Relaxed structures: Pnma Pd3B(001) on Cmcm ZrSi2(001)

2 cells of Pd3B(001) on 3 of ZrSi2(001), with [1-10] along [310]; the film is strained by +0.9% and −2.7% in the plane and +1.2% along its normal. The learned potential PET-MAD placed the film on the substrate, for up to three pairs of terminations. DFT then relaxed up to 6 Å on each side of the interface, with the rest of the substrate held and the rest of the film rigid, and the same atoms of each slab alone.

The interface (20 B, 60 Pd, 42 Si and 21 Zr atoms), relaxed in r2SCAN+rVV10:
143
Lattice="5.523 7.4057 0 -5.523 7.4057 0 0 0 38.4" pbc="T T F"
Si -3.678 6.881 7.427
Si 0.004 6.881 7.427
Si 3.686 6.881 7.427
Zr 0.001 1.543 7.669
Si -1.838 3.62 7.737
Si 1.845 3.62 7.737
Zr -1.84 8.949 7.669
Zr 1.842 8.949 7.669
Si 0.004 11.026 7.737
Zr -1.84 5.863 9.348
Zr 1.842 5.863 9.348
Zr 0.001 13.268 9.348
Si 0.002 3.703 9.382
Si -3.681 8.134 9.423
Si 0.001 8.134 9.423
Si 3.683 8.134 9.423
Si -1.839 11.109 9.382
Si 1.843 11.109 9.382
Si -3.682 6.602 11.24
Si 0.001 6.602 11.24
Si 3.683 6.602 11.24
Zr 0 1.568 11.264
Si -1.838 3.712 11.281
Si 1.844 3.712 11.281
Zr -1.841 8.974 11.264
Zr 1.841 8.974 11.264
Si 0.003 11.118 11.281
Si 0 3.704 13.076
Zr -1.841 5.84 13.076
Zr 1.841 5.84 13.076
Si -3.682 8.176 13.076
Si 0 8.176 13.076
Si 3.682 8.176 13.076
Si -1.841 11.11 13.076
Si 1.841 11.11 13.076
Zr 0 13.246 13.076
Zr -0.008 1.546 14.928
Si -1.828 3.696 14.903
Si 1.832 3.715 14.922
Si -3.674 6.622 14.882
Si 0.017 6.626 14.904
Si 3.673 6.638 14.923
Zr 1.854 8.947 14.934
Zr -1.833 8.969 14.914
Si 0.003 11.108 14.907
Zr -1.831 5.87 16.67
Si -3.651 8.128 16.708
Zr 0.021 13.285 16.699
Si 0.004 3.719 16.772
Zr 1.839 5.879 16.771
Si -0.004 8.128 16.765
Si -1.878 11.143 16.794
Si 1.875 11.088 16.768
Si 3.667 8.042 16.861
Si 0.017 11.074 18.342
Zr 0.067 1.562 18.453
Zr -1.87 8.987 18.509
Si -1.854 3.659 18.56
Si 1.791 3.707 18.632
Si -0.054 6.693 18.645
Si -3.562 6.847 18.643
Zr 1.779 8.943 18.616
Si 3.724 6.62 18.928
Pd 0.284 13.091 19.653
Pd -1.862 5.708 19.764
Pd 1.7 5.782 19.93
B 3.605 9.673 20.167
Pd -0.323 3.528 20.61
Pd -0.398 10.643 20.612
Pd -0.218 7.881 20.682
Pd 4.896 8.063 20.785
Pd -3.376 7.745 20.988
B -1.818 9.092 21.023
Pd 2.32 3.202 21.064
Pd 2.347 11.099 21.106
Pd 2.349 8.278 21.331
Pd 3.893 5.636 21.523
B 0.773 1.915 21.905
B 0.908 9.675 21.967
B -3.473 5.736 22.293
B 2.013 5.783 22.363
Pd -1.099 9.417 22.948
Pd 0.457 11.81 22.949
Pd -1.137 2.127 22.957
Pd 0.515 4.43 22.969
Pd -5.062 7.061 23.019
Pd 0.502 7.069 23.078
Pd -2.317 4.451 23.637
Pd -2.306 7.072 23.568
Pd 3.174 4.372 23.754
Pd 3.219 7.09 23.764
Pd -3.878 9.429 23.813
Pd 1.644 9.472 23.904
B -0.74 5.734 24.279
B -0.734 13.119 24.287
B 3.568 9.438 24.923
B -1.984 9.476 24.933
Pd 1.206 13.15 25.328
Pd -0.366 3.406 25.425
Pd 1.189 5.746 25.373
Pd -0.356 10.801 25.443
Pd -0.335 0.718 25.45
Pd -0.394 8.112 25.451
Pd 2.405 3.389 26.182
Pd -3.116 8.116 26.183
Pd 2.407 8.116 26.183
Pd 2.405 10.795 26.182
Pd -1.581 5.752 26.285
Pd 3.942 5.752 26.285
B 0.805 2.05 26.743
B 0.805 9.456 26.743
B -3.499 5.752 27.329
B 2.024 5.752 27.329
Pd -1.123 2.048 27.801
Pd -1.123 9.453 27.801
Pd 0.434 4.41 27.877
Pd -5.087 7.094 27.877
Pd 0.436 7.094 27.877
Pd 0.434 11.816 27.877
Pd -2.313 4.417 28.61
Pd 3.21 4.417 28.61
Pd -2.311 7.086 28.613
Pd 3.212 7.086 28.613
Pd -3.875 9.455 28.732
Pd 1.648 9.455 28.732
B -0.678 5.75 29.225
B -0.678 13.155 29.225
B -1.917 9.451 29.802
B 3.606 9.451 29.802
Pd 1.194 5.751 30.208
Pd 1.194 13.156 30.208
Pd -0.355 0.68 30.398
Pd -0.357 3.413 30.395
Pd -0.355 8.086 30.398
Pd -0.358 10.819 30.395
B 0.988 2.05 30.996
Pd 2.462 3.424 31.048
B 0.988 9.455 30.996
Pd 2.462 10.83 31.048
Pd -1.585 5.75 31.055
Pd 3.938 5.75 31.055
Pd -3.06 8.078 31.052
Pd 2.463 8.078 31.052

The strained slab of Pnma Pd3B(001) alone (20 B and 60 Pd atoms), relaxed in r2SCAN+rVV10:
80
Lattice="5.523 7.4057 0 -5.523 7.4057 0 0 0 24" pbc="T T F"
Pd -0.267 0.71 6.765
Pd -0.267 3.474 6.766
Pd -4.306 5.795 6.765
Pd 1.217 5.795 6.766
Pd -0.266 8.116 6.764
B -1.732 9.498 6.841
B 3.79 9.498 6.837
Pd -0.266 10.88 6.765
Pd 2.431 3.456 7.435
Pd -3.091 8.134 7.435
Pd 2.433 8.134 7.434
Pd 2.432 10.862 7.435
Pd -1.53 5.795 7.611
Pd 3.993 5.795 7.611
B 0.849 2.091 7.996
B 0.85 9.497 7.996
B -3.405 5.794 8.592
B 2.118 5.794 8.592
Pd -1.093 2.092 9.077
Pd -1.093 9.497 9.077
Pd 0.474 4.465 9.209
Pd -5.05 7.125 9.208
Pd 0.474 7.126 9.208
Pd 0.474 11.87 9.209
Pd -2.296 4.454 9.933
Pd 3.227 4.454 9.933
Pd -2.297 7.136 9.933
Pd 3.226 7.136 9.933
Pd -3.866 9.498 10.005
Pd 1.657 9.498 10.005
B -0.694 5.797 10.509
B -0.693 13.201 10.509
B -1.947 9.498 11.067
B 3.576 9.498 11.067
Pd -4.298 5.796 11.546
Pd 1.225 5.796 11.546
Pd -0.332 0.757 11.63
Pd -0.333 3.427 11.631
Pd -0.332 8.163 11.63
Pd -0.333 10.833 11.631
Pd 2.432 3.432 12.371
Pd -3.088 8.159 12.372
Pd 2.434 8.159 12.372
Pd 2.432 10.838 12.371
Pd -1.554 5.795 12.474
Pd 3.969 5.795 12.474
B 0.833 2.093 12.932
B 0.833 9.499 12.932
B -3.471 5.795 13.518
B 2.052 5.795 13.518
Pd -1.095 2.091 13.99
Pd -1.096 9.496 13.99
Pd 0.462 4.453 14.066
Pd -5.06 7.137 14.066
Pd 0.463 7.137 14.066
Pd 0.462 11.859 14.066
Pd -2.286 4.46 14.799
Pd 3.237 4.46 14.799
Pd -2.284 7.129 14.802
Pd 3.239 7.129 14.802
Pd -3.847 9.498 14.921
Pd 1.676 9.498 14.921
B -0.65 5.793 15.414
B -0.651 13.198 15.414
B -1.89 9.494 15.991
B 3.633 9.494 15.991
Pd -4.301 5.794 16.397
Pd 1.222 5.794 16.397
Pd -0.328 0.723 16.587
Pd -0.33 3.456 16.584
Pd -0.328 8.129 16.587
Pd -0.33 10.862 16.584
B 1.015 2.092 17.185
Pd 2.489 3.467 17.237
Pd -1.558 5.793 17.244
Pd 3.965 5.793 17.244
Pd -3.033 8.121 17.241
Pd 2.49 8.121 17.241
B 1.015 9.498 17.185
Pd 2.489 10.873 17.237
